Relaxed structures: C2/c SrAl4O7(001) on Fm-3m BaS(100)

2 cells of SrAl4O7(001) on 6 of BaS(100), with [010] along [011]; the film is strained by +4.2% and +0.2% in the plane and −1.5% along its normal. The learned potential PET-MAD placed the film on the substrate, for up to three pairs of terminations. DFT then relaxed up to 6 Å on each side of the interface, with the rest of the substrate held and the rest of the film rigid, and the same atoms of each slab alone.

The interface (56 Al, 36 Ba, 98 O, 36 S and 14 Sr atoms), relaxed in r2SCAN+rVV10:
240
Lattice="9.034 0 0 0 13.551 0 0 0 50.4" pbc="T T F"
S 0.002 0.002 7.444
S 4.519 0.002 7.444
Ba 2.262 2.259 7.438
Ba 6.779 2.259 7.438
S 0.002 4.519 7.444
S 4.519 4.519 7.444
Ba 2.262 6.776 7.438
Ba 6.779 6.776 7.438
S 0.002 9.036 7.444
S 4.519 9.036 7.444
Ba 2.262 11.293 7.438
Ba 6.779 11.293 7.438
Ba 0.004 0.004 10.578
Ba 4.521 0.004 10.578
S 2.26 2.264 10.569
S 6.777 2.264 10.569
Ba 0.004 4.521 10.578
Ba 4.521 4.521 10.578
S 2.26 6.781 10.569
S 6.777 6.781 10.569
Ba 0.004 9.038 10.578
Ba 4.521 9.038 10.578
S 2.26 11.298 10.569
S 6.777 11.298 10.569
S 0 0 13.786
S 4.517 0 13.786
Ba 2.259 2.259 13.786
Ba 6.775 2.259 13.786
S 0 4.517 13.786
S 4.517 4.517 13.786
Ba 2.259 6.776 13.786
Ba 6.775 6.776 13.786
S 0 9.034 13.786
S 4.517 9.034 13.786
Ba 2.259 11.293 13.786
Ba 6.775 11.293 13.786
Ba 0 0 16.98
Ba 4.517 0 16.98
S 2.259 2.259 16.98
S 6.775 2.259 16.98
Ba 0 4.517 16.98
Ba 4.517 4.517 16.98
S 2.259 6.776 16.98
S 6.775 6.776 16.98
Ba 0 9.034 16.98
Ba 4.517 9.034 16.98
S 2.259 11.293 16.98
S 6.775 11.293 16.98
Ba 2.247 2.231 20.053
Ba 6.789 2.271 20.09
S 4.526 4.585 20.068
S 4.535 13.495 20.115
S 9.031 4.532 20.167
Ba 2.227 6.749 20.21
Ba 2.25 11.33 20.154
S 9.021 13.521 20.169
Ba 6.813 6.773 20.308
S 0.059 9.017 20.32
S 4.456 9.016 20.31
Ba 6.789 11.245 20.261
S 2.36 2.212 22.967
S 6.628 2.523 23.117
Ba 4.428 4.51 23.084
Ba 4.717 0.183 23.271
Ba 8.922 0.224 23.41
S 6.793 11.359 23.373
Ba 0.078 4.149 23.484
Ba 4.184 9.32 23.626
S 6.917 6.326 23.679
S 2.226 6.411 23.658
Ba 0.044 8.796 23.713
S 2.324 11.939 24.14
O 2.096 9.014 25.312
O 6.705 0.47 25.355
O 0.361 1.653 25.728
O 3.357 1.071 25.79
O 2.603 3.816 25.914
Al 1.996 5.499 25.87
Al 7.779 6.374 25.903
O 7.884 8.11 25.87
O 4.864 8.623 25.944
O 0.247 5.442 26.036
Sr 5.212 2.621 26.104
Al 6.554 12.286 26.054
Al 3.265 12.889 26.067
Al 1.992 2.146 26.184
O 7.159 10.635 26.323
Al 6.497 9.023 26.449
Al 7.927 1.105 26.512
Al 3.192 8.406 26.517
O 4.836 12.25 26.46
Sr 0.741 10.683 26.572
O 2.82 6.651 26.985
O 7.86 13.024 27.23
O 6.872 5.831 27.298
O 2.183 12.546 27.396
O 7.266 2.331 27.607
O 2.906 9.392 27.937
O 1.942 1.832 28.047
O 6.45 8.57 28.204
O 4.683 2.607 28.466
Al 6.266 6.819 28.624
O 0.187 9.479 28.568
Al 1.752 0.121 28.68
Al 3.046 6.153 28.733
O 2.326 4.543 28.808
Sr 8.671 4.535 28.762
Sr 4.242 11.318 28.861
Al 3.042 2.943 28.954
Al 7.561 9.703 29.001
O 6.835 11.287 29.049
Al 7.661 12.824 28.98
Al 6.274 2.217 29.092
O 4.705 6.31 29.213
Al 1.752 9.058 29.203
O 0.255 13.212 29.456
O 6.584 0.549 29.693
O 2.053 7.343 29.693
O 2.946 13.368 29.932
O 7.383 6.524 29.977
O 6.779 3.334 30.351
O 2.162 10.158 30.495
O 3.033 2.547 30.723
O 7.55 9.322 30.723
O 0.357 3.533 31.095
O 4.874 10.309 31.095
Al 3.335 0.849 31.281
Al 7.852 7.624 31.281
Al 6.523 0.196 31.468
O 2.738 5.366 31.521
Sr 5.416 5.353 31.526
Al 2.006 6.971 31.468
Sr 0.899 12.128 31.526
O 7.255 12.141 31.521
Al 2.001 3.766 31.574
Al 6.518 10.542 31.574
Al 7.846 3.1 31.767
Al 3.329 9.876 31.767
O 4.885 0.434 31.953
O 0.368 7.209 31.953
O 7.564 1.398 32.327
O 3.046 8.173 32.327
O 2.207 0.553 32.599
O 6.724 7.329 32.599
O 7.41 4.189 33.068
O 2.893 10.964 33.068
O 2.054 3.344 33.339
O 6.572 10.12 33.339
O 4.731 4.308 33.712
O 0.214 11.083 33.712
Al 1.771 1.642 33.9
Al 6.288 8.418 33.9
Al 7.617 0.977 34.092
O 2.362 6.153 34.145
Sr 8.716 6.162 34.139
Al 3.099 7.753 34.092
Sr 4.199 12.938 34.139
O 6.88 12.928 34.145
Al 3.093 4.547 34.198
Al 7.61 11.323 34.198
Al 6.281 3.893 34.384
Al 1.764 10.668 34.384
O 0.225 1.21 34.572
O 4.742 7.986 34.572
O 6.582 2.195 34.941
O 2.065 8.971 34.941
O 2.907 1.359 35.215
O 7.424 8.135 35.215
O 6.708 4.978 35.691
O 2.192 11.753 35.691
O 3.033 4.144 35.962
O 7.55 10.919 35.962
O 0.357 5.13 36.334
O 4.874 11.905 36.334
Al 3.335 2.445 36.52
Al 7.852 9.221 36.52
Al 6.523 1.792 36.707
Al 2.006 8.568 36.707
Sr 0.899 0.174 36.765
O 7.255 0.187 36.76
Al 2.001 5.363 36.813
Sr 5.416 6.949 36.765
O 2.738 6.963 36.76
Al 6.518 12.138 36.813
Al 7.846 4.697 37.006
Al 3.329 11.472 37.006
O 4.885 2.03 37.192
O 0.368 8.806 37.192
O 7.564 2.994 37.565
O 3.046 9.77 37.565
O 2.207 2.15 37.838
O 6.724 8.925 37.838
O 7.438 5.771 38.313
O 2.921 12.546 38.313
O 2.076 4.961 38.56
O 6.593 11.737 38.56
O 4.797 5.898 38.87
O 0.28 12.673 38.87
Al 1.8 3.263 39.169
Al 6.317 10.039 39.169
Al 7.638 2.623 39.334
Al 3.121 9.399 39.334
Sr 4.076 1.109 39.4
Al 3.192 6.065 39.407
Sr 8.593 7.884 39.4
Al 7.709 12.841 39.407
O 6.967 0.956 39.625
Al 6.298 5.444 39.621
O 2.45 7.731 39.625
Al 1.781 12.219 39.621
O 0.228 2.891 39.813
O 4.745 9.667 39.813
O 6.544 3.741 40.162
O 2.027 10.516 40.162
O 2.969 3.072 40.442
O 7.486 9.848 40.442
O 6.87 6.5 40.907
O 2.353 13.276 40.907
O 3.141 5.824 41.163
O 7.658 12.599 41.163
O 4.979 0.075 41.531
Al 6.646 0.448 41.474
O 0.462 6.85 41.531
Al 2.129 7.224 41.474
Al 3.305 4.128 41.904
Al 8.155 5.888 41.875
Al 7.822 10.904 41.904
Al 3.638 12.664 41.875
Al 6.494 3.479 42.028
Al 1.977 10.254 42.028
O 7.16 1.866 42.251
Sr 0.607 2.442 42.279
O 2.643 8.641 42.251
Sr 5.124 9.218 42.279
O 4.926 3.915 42.411
O 0.409 10.691 42.411
O 7.902 4.388 42.576
O 3.385 11.164 42.576
O 1.997 3.979 42.967
O 6.514 10.754 42.967

The strained slab of C2/c SrAl4O7(001) alone (56 Al, 98 O and 14 Sr atoms), relaxed in r2SCAN+rVV10:
168
Lattice="9.034 0 0 0 13.551 0 0 0 30.72" pbc="T T F"
O 6.536 0.592 6.596
O 1.868 8.523 6.606
O 3.217 1.042 6.82
O 0.309 1.718 6.949
O 7.851 8.182 6.917
O 4.853 8.58 6.996
Sr 5.098 2.588 7.126
O 6.965 10.78 7.086
O 2.688 3.63 7.222
Sr 0.473 10.131 7.216
Al 6.514 12.464 7.346
Al 1.894 2.067 7.416
Al 6.405 9.107 7.394
Al 7.877 1.18 7.625
Al 8.255 6.679 7.576
Al 3.251 8.288 7.556
Al 3.409 13.108 7.596
O 0.494 5.555 7.822
Al 2.156 5.107 7.936
O 4.872 12.376 7.956
O 3.138 6.531 8.242
O 7.825 13.12 8.418
O 6.994 5.968 8.526
O 2.118 12.529 8.537
O 7.241 2.406 8.771
O 3.027 9.241 9.081
O 1.939 1.771 9.265
O 6.478 8.667 9.265
O 4.665 2.549 9.581
O 0.203 9.421 9.62
O 2.442 4.587 9.785
Al 6.294 6.951 9.796
Al 1.699 0.055 9.878
Sr 8.51 4.489 9.975
Al 3.19 6.28 10.001
Sr 4.253 11.134 10.03
Al 3.056 2.896 10.098
Al 7.612 9.701 10.148
O 6.886 11.277 10.148
Al 7.652 12.841 10.139
Al 6.257 2.199 10.227
Al 1.784 9.06 10.273
O 4.808 6.396 10.533
O 0.219 13.217 10.68
O 6.572 0.551 10.863
O 2.06 7.346 10.873
O 7.421 6.567 11.124
O 2.925 13.344 11.108
O 6.747 3.318 11.521
O 2.178 10.133 11.617
O 3.03 2.543 11.886
O 7.547 9.318 11.886
O 0.354 3.529 12.257
O 4.871 10.305 12.257
Al 3.331 0.845 12.444
Al 7.848 7.62 12.444
Al 6.52 0.192 12.63
Al 2.003 6.967 12.63
Al 1.998 3.762 12.736
Sr 5.413 5.348 12.688
O 2.735 5.362 12.683
Al 6.515 10.538 12.736
Sr 0.896 12.124 12.688
O 7.252 12.137 12.683
Al 7.843 3.096 12.929
Al 3.326 9.872 12.929
O 4.882 0.43 13.115
O 0.365 7.205 13.115
O 7.56 1.394 13.489
O 3.043 8.169 13.489
O 2.204 0.549 13.761
O 6.721 7.325 13.761
O 7.407 4.185 14.23
O 2.89 10.96 14.23
O 2.051 3.34 14.501
O 6.568 10.115 14.501
O 4.728 4.303 14.874
O 0.211 11.079 14.874
Al 1.768 1.638 15.062
Al 6.285 8.413 15.062
Al 7.613 0.973 15.254
O 2.359 6.149 15.307
Sr 8.713 6.158 15.301
Al 3.096 7.748 15.254
Sr 4.196 12.934 15.301
O 6.876 12.924 15.307
Al 3.09 4.543 15.36
Al 7.607 11.319 15.36
Al 6.278 3.889 15.546
Al 1.761 10.664 15.546
O 0.222 1.206 15.735
O 4.739 7.982 15.735
O 6.579 2.191 16.103
O 2.062 8.966 16.103
O 2.904 1.355 16.377
O 7.421 8.131 16.377
O 6.705 4.974 16.853
O 2.188 11.749 16.853
O 3.03 4.139 17.125
O 7.547 10.915 17.125
O 0.354 5.126 17.496
O 4.871 11.901 17.496
Al 3.331 2.441 17.682
Al 7.848 9.217 17.682
Sr 0.896 0.17 17.927
O 7.252 0.183 17.922
Al 6.52 1.788 17.869
Sr 5.413 6.945 17.927
O 2.735 6.958 17.922
Al 2.003 8.564 17.869
Al 1.998 5.359 17.975
Al 6.515 12.134 17.975
Al 7.843 4.693 18.168
Al 3.326 11.468 18.168
O 4.882 2.026 18.354
O 0.365 8.802 18.354
O 7.56 2.99 18.728
O 3.043 9.766 18.728
O 2.204 2.146 19
O 6.721 8.921 19
O 7.435 5.767 19.475
O 2.918 12.542 19.475
O 2.073 4.957 19.723
O 6.59 11.733 19.723
O 4.794 5.894 20.032
O 0.277 12.669 20.032
Al 1.797 3.259 20.332
Al 6.314 10.034 20.332
Al 7.635 2.619 20.496
Al 3.117 9.395 20.496
Sr 4.073 1.105 20.562
Al 3.189 6.061 20.569
Sr 8.59 7.88 20.562
Al 7.706 12.836 20.569
O 6.964 0.951 20.787
Al 6.295 5.44 20.784
O 2.447 7.727 20.787
Al 1.778 12.215 20.784
O 0.225 2.887 20.975
O 4.742 9.662 20.975
O 6.541 3.736 21.324
O 2.024 10.512 21.324
O 2.966 3.068 21.605
O 7.482 9.844 21.605
O 6.867 6.496 22.069
O 2.35 13.272 22.069
O 3.138 5.82 22.325
O 7.655 12.595 22.325
Al 6.643 0.444 22.636
Al 2.126 7.22 22.636
O 4.976 0.071 22.693
O 0.459 6.846 22.693
Al 8.152 5.884 23.037
Al 3.635 12.66 23.037
Al 3.302 4.124 23.066
Al 7.819 10.899 23.066
Al 6.49 3.475 23.19
Al 1.974 10.25 23.19
O 7.157 1.861 23.413
Sr 0.604 2.438 23.441
O 2.64 8.637 23.413
Sr 5.12 9.214 23.441
O 4.923 3.911 23.573
O 0.406 10.687 23.573
O 7.899 4.384 23.738
O 3.382 11.16 23.738
O 1.993 3.975 24.129
O 6.511 10.75 24.129
